Relaxed crystal structures

Y2TaPdS6 (R-3m), relaxed in r2SCAN+rVV10:
{"group": "R-3m", "cell": {"a": 3.77, "c": 52.804}, "sites": [["Y", "6c", 0, 0, 0.3932], ["Pd", "3a", 0, 0, 0], ["Ta", "3b", 0, 0, 0.5], ["S", "6c", 0, 0, 0.0864], ["S", "6c", 0, 0, 0.1916], ["S", "6c", 0, 0, 0.3076]]}

Y2TaPdS6 (P21/c), relaxed in r2SCAN+rVV10:
{"group": "P2_1/n", "cell": {"a": 6.195, "b": 7.109, "c": 8.937, "beta": 87.91}, "sites": [["Y", "4e", 0.952, 0.1107, 0.2465], ["Ta", "2b", 0.5, 0, 0], ["Pd", "2c", 0, 0.5, 0], ["S", "4e", 0.1463, 0.4533, 0.2446], ["S", "4e", 0.658, 0.3083, 0.0653], ["S", "4e", 0.1762, 0.1679, 0.9378]]}

Y2TaPdS6 (P21/m), relaxed in r2SCAN+rVV10:
{"group": "P2_1/m", "cell": {"a": 7.571, "b": 3.709, "c": 13.119, "beta": 91.06}, "sites": [["Y", "2e", 0.0901, 0.25, 0.172], ["Y", "2e", 0.6056, 0.25, 0.334], ["Pd", "2e", 0.8448, 0.25, 0.5516], ["Ta", "2e", 0.3695, 0.25, 0.956], ["S", "2e", 0.1869, 0.25, 0.7887], ["S", "2e", 0.3555, 0.25, 0.5009], ["S", "2e", 0.4762, 0.25, 0.1305], ["S", "2e", 0.6968, 0.25, 0.7091], ["S", "2e", 0.8423, 0.25, 0.991], ["S", "2e", 0.9756, 0.25, 0.3867]]}

Y2TaPdS6 (P21/c), relaxed in r2SCAN+rVV10:
{"group": "P2_1/c", "cell": {"a": 6.231, "b": 8.769, "c": 7.734, "beta": 111.84}, "sites": [["Y", "4e", 0.4999, 0.2592, 0.1134], ["Ta", "2a", 0, 0, 0], ["Pd", "2c", 0, 0, 0.5], ["S", "4e", 0.8401, 0.2565, 0.9633], ["S", "4e", 0.3129, 0.0618, 0.2928], ["S", "4e", 0.254, 0.0539, 0.8269]]}

Y2TaPdS6 (Pnnm), relaxed in r2SCAN+rVV10:
{"group": "Pnnm", "cell": {"a": 12.844, "b": 8.649, "c": 3.659}, "sites": [["Y", "4g", 0.2239, 0.8839, 0.5], ["Ta", "2c", 0.5, 0, 0.5], ["Pd", "2a", 0, 0, 0], ["S", "4g", 0.1712, 0.0976, 0], ["S", "4g", 0.9122, 0.2447, 0], ["S", "4g", 0.3901, 0.9038, 0]]}

Y2TaPdS6 (P-1), relaxed in r2SCAN+rVV10:
{"group": "P-1", "cell": {"a": 6.815, "b": 6.788, "c": 44.548, "alpha": 90.86, "beta": 89.99, "gamma": 120.13}, "sites": [["Y", "2i", 0.3332, 0.667, 0.0068], ["Y", "2i", 1.0042, 0.009, 0.063], ["Y", "2i", 0.6716, 0.343, 0.0769], ["Y", "2i", 0.3426, 0.685, 0.1329], ["Y", "2i", 1.0091, 0.0191, 0.1468], ["Y", "2i", 0.6804, 0.3615, 0.2062], ["Y", "2i", 0.3468, 0.6953, 0.2154], ["Y", "2i", 1.0187, 0.0366, 0.2667], ["S", "2i", 0.3674, 0.3383, 0.0349], ["S", "2i", 0.6689, 0.035, 0.0349], ["S", "2i", 0.9722, 0.6407, 0.035], ["S", "2i", 0.3079, 0.0133, 0.1047], ["S", "2i", 1.0073, 0.3169, 0.1047], ["S", "2i", 0.7037, 0.7117, 0.1046], ["S", "2i", 1.0356, 0.6825, 0.174], ["S", "2i", 0.3519, 0.3871, 0.174], ["S", "2i", 0.6478, 0, 0.174], ["S", "2i", 0.9954, 0.3731, 0.2447], ["S", "2i", 0.6768, 0.6746, 0.2443], ["S", "2i", 0.376, 0.0534, 0.2445], ["S", "2i", 0.1863, 0.3685, 0.3182], ["S", "2i", 0.6839, 0.3673, 0.3158], ["S", "2i", 0.1822, 0.8664, 0.3173], ["S", "2i", 0.685, 0.8707, 0.3173], ["Ta", "2i", 0.0026, 0.5345, 0.3517], ["Ta", "2i", 0.5334, 0.5355, 0.3517], ["Ta", "2i", 0.0162, 1.0322, 0.3521], ["Ta", "2i", 0.5248, 1.0506, 0.3516], ["S", "2i", 0.1893, 0.3774, 0.3852], ["S", "2i", 0.6877, 0.3755, 0.3872], ["S", "2i", 0.1933, 0.8735, 0.3857], ["S", "2i", 0.6805, 0.8744, 0.3857], ["Pd", "2i", 0.0365, 1.0711, 0.42], ["S", "2i", 0.1395, 0.279, 0.4643], ["S", "2i", 0.8943, 0.7885, 0.4559], ["S", "2i", 0.6378, 0.2756, 0.4641], ["S", "2i", 0.3975, 0.7951, 0.4546], ["Pd", "2i", 0.5156, 0.5342, 0.4605], ["Pd", "2i", 0.0186, 0.5341, 0.4606], ["Pd", "1b", 0, 0, 0.5], ["Pd", "1f", 0.5, 0, 0.5]]}

Y2TaPdS6 (P21/m), relaxed in r2SCAN+rVV10:
{"group": "P2_1/m", "cell": {"a": 6.168, "b": 9.049, "c": 7.096, "beta": 92.52}, "sites": [["Y", "2e", 0.9648, 0.25, 0.1318], ["Y", "2e", 0.561, 0.25, 0.6002], ["Ta", "2b", 0.5, 0, 0], ["Pd", "2c", 0, 0, 0.5], ["S", "2e", 0.1424, 0.25, 0.4791], ["S", "2e", 0.3516, 0.25, 0.947], ["S", "4f", 0.6628, 0.0642, 0.3108], ["S", "4f", 0.178, 0.933, 0.1593]]}

Y2TaPdS6 (P21/c), relaxed in r2SCAN+rVV10:
{"group": "P2_1/c", "cell": {"a": 9.596, "b": 6.182, "c": 6.807, "beta": 90.32}, "sites": [["Y", "4e", 0.2865, 0.9436, 0.1103], ["Ta", "2c", 0, 0, 0.5], ["Pd", "2d", 0.5, 0, 0.5], ["S", "4e", 0.2212, 0.1611, 0.4524], ["S", "4e", 0.0882, 0.6852, 0.3074], ["S", "4e", 0.459, 0.6707, 0.3144]]}

Y2TaPdS6 (P21/c), relaxed in r2SCAN+rVV10:
{"group": "P2_1/n", "cell": {"a": 9.538, "b": 8.968, "c": 9.329, "beta": 81.55}, "sites": [["Ta", "2a", 0, 0, 0], ["Ta", "2d", 0, 0, 0.5], ["Pd", "2b", 0.5, 0, 0], ["Pd", "2c", 0.5, 0, 0.5], ["Y", "4e", 0.2862, 0.2486, 0.8275], ["Y", "4e", 0.3359, 0.2166, 0.2774], ["S", "4e", 0.0534, 0.2475, 0.4063], ["S", "4e", 0.4068, 0.246, 0.5462], ["S", "4e", 0.2251, 0.0623, 0.0675], ["S", "4e", 0.759, 0.0706, 0.5882], ["S", "4e", 0.9247, 0.9342, 0.2582], ["S", "4e", 0.4152, 0.9456, 0.7505]]}

LiY2TaS6 (P21/c), no spin, relaxed in r2SCAN+rVV10:
{"group": "P2_1/n", "cell": {"a": 6.248, "b": 6.926, "c": 9.192, "beta": 88.78}, "sites": [["Y", "4e", 0.9587, 0.1064, 0.2438], ["Ta", "2b", 0.5, 0, 0], ["Li", "2c", 0, 0.5, 0], ["S", "4e", 0.1381, 0.4609, 0.2521], ["S", "4e", 0.6641, 0.3085, 0.0669], ["S", "4e", 0.1796, 0.1788, 0.9379]]}

LiY2TaS6 (P21/c), no spin, relaxed in r2SCAN+rVV10:
{"group": "P2_1/c", "cell": {"a": 6.116, "b": 8.93, "c": 7.469, "beta": 108.23}, "sites": [["Y", "4e", 0.51, 0.2547, 0.1282], ["Ta", "2a", 0, 0, 0], ["Li", "2c", 0, 0, 0.5], ["S", "4e", 0.8475, 0.2533, 0.9643], ["S", "4e", 0.2884, 0.0593, 0.3064], ["S", "4e", 0.2727, 0.0645, 0.8345]]}

Y2TaPdS6 (Pnma), relaxed in r2SCAN+rVV10:
{"group": "Pnma", "cell": {"a": 12.912, "b": 6.911, "c": 18.956}, "sites": [["Y", "4c", 0.0064, 0.25, 0.0699], ["Y", "4c", 0.1809, 0.25, 0.8876], ["Y", "4c", 0.3444, 0.25, 0.2501], ["Y", "4c", 0.4466, 0.25, 0.7649], ["Pd", "4c", 0.0325, 0.25, 0.5605], ["Pd", "4c", 0.0746, 0.25, 0.3435], ["Ta", "8d", 0.2051, 0.0125, 0.5637], ["S", "4c", 0.1614, 0.25, 0.4757], ["S", "4c", 0.2078, 0.25, 0.1359], ["S", "4c", 0.2779, 0.25, 0.6436], ["S", "4c", 0.3598, 0.25, 0.9867], ["S", "8d", 0.0386, 0.0046, 0.8265], ["S", "8d", 0.0508, 0.512, 0.6437], ["S", "8d", 0.1301, 0.501, 0.9965], ["S", "8d", 0.1981, 0.0089, 0.3094]]}

LiY2TaS6 (Pnma), no spin, relaxed in r2SCAN+rVV10:
{"group": "Pnma", "cell": {"a": 13.104, "b": 6.967, "c": 18.752}, "sites": [["Y", "4c", 0.0076, 0.25, 0.0668], ["Y", "4c", 0.1767, 0.25, 0.8796], ["Y", "4c", 0.3425, 0.25, 0.2538], ["Y", "4c", 0.4415, 0.25, 0.7658], ["Li", "4c", 0.0091, 0.25, 0.5636], ["Li", "4c", 0.0957, 0.25, 0.3563], ["Ta", "8d", 0.2134, 0.0054, 0.569], ["S", "4c", 0.1478, 0.25, 0.4881], ["S", "4c", 0.2037, 0.25, 0.1397], ["S", "4c", 0.2919, 0.25, 0.6392], ["S", "4c", 0.3467, 0.25, 0.9862], ["S", "8d", 0.0319, -0.0002, 0.8252], ["S", "8d", 0.0636, 0.5044, 0.6421], ["S", "8d", 0.1304, 0.5014, 0.9935], ["S", "8d", 0.2024, 0.0002, 0.308]]}
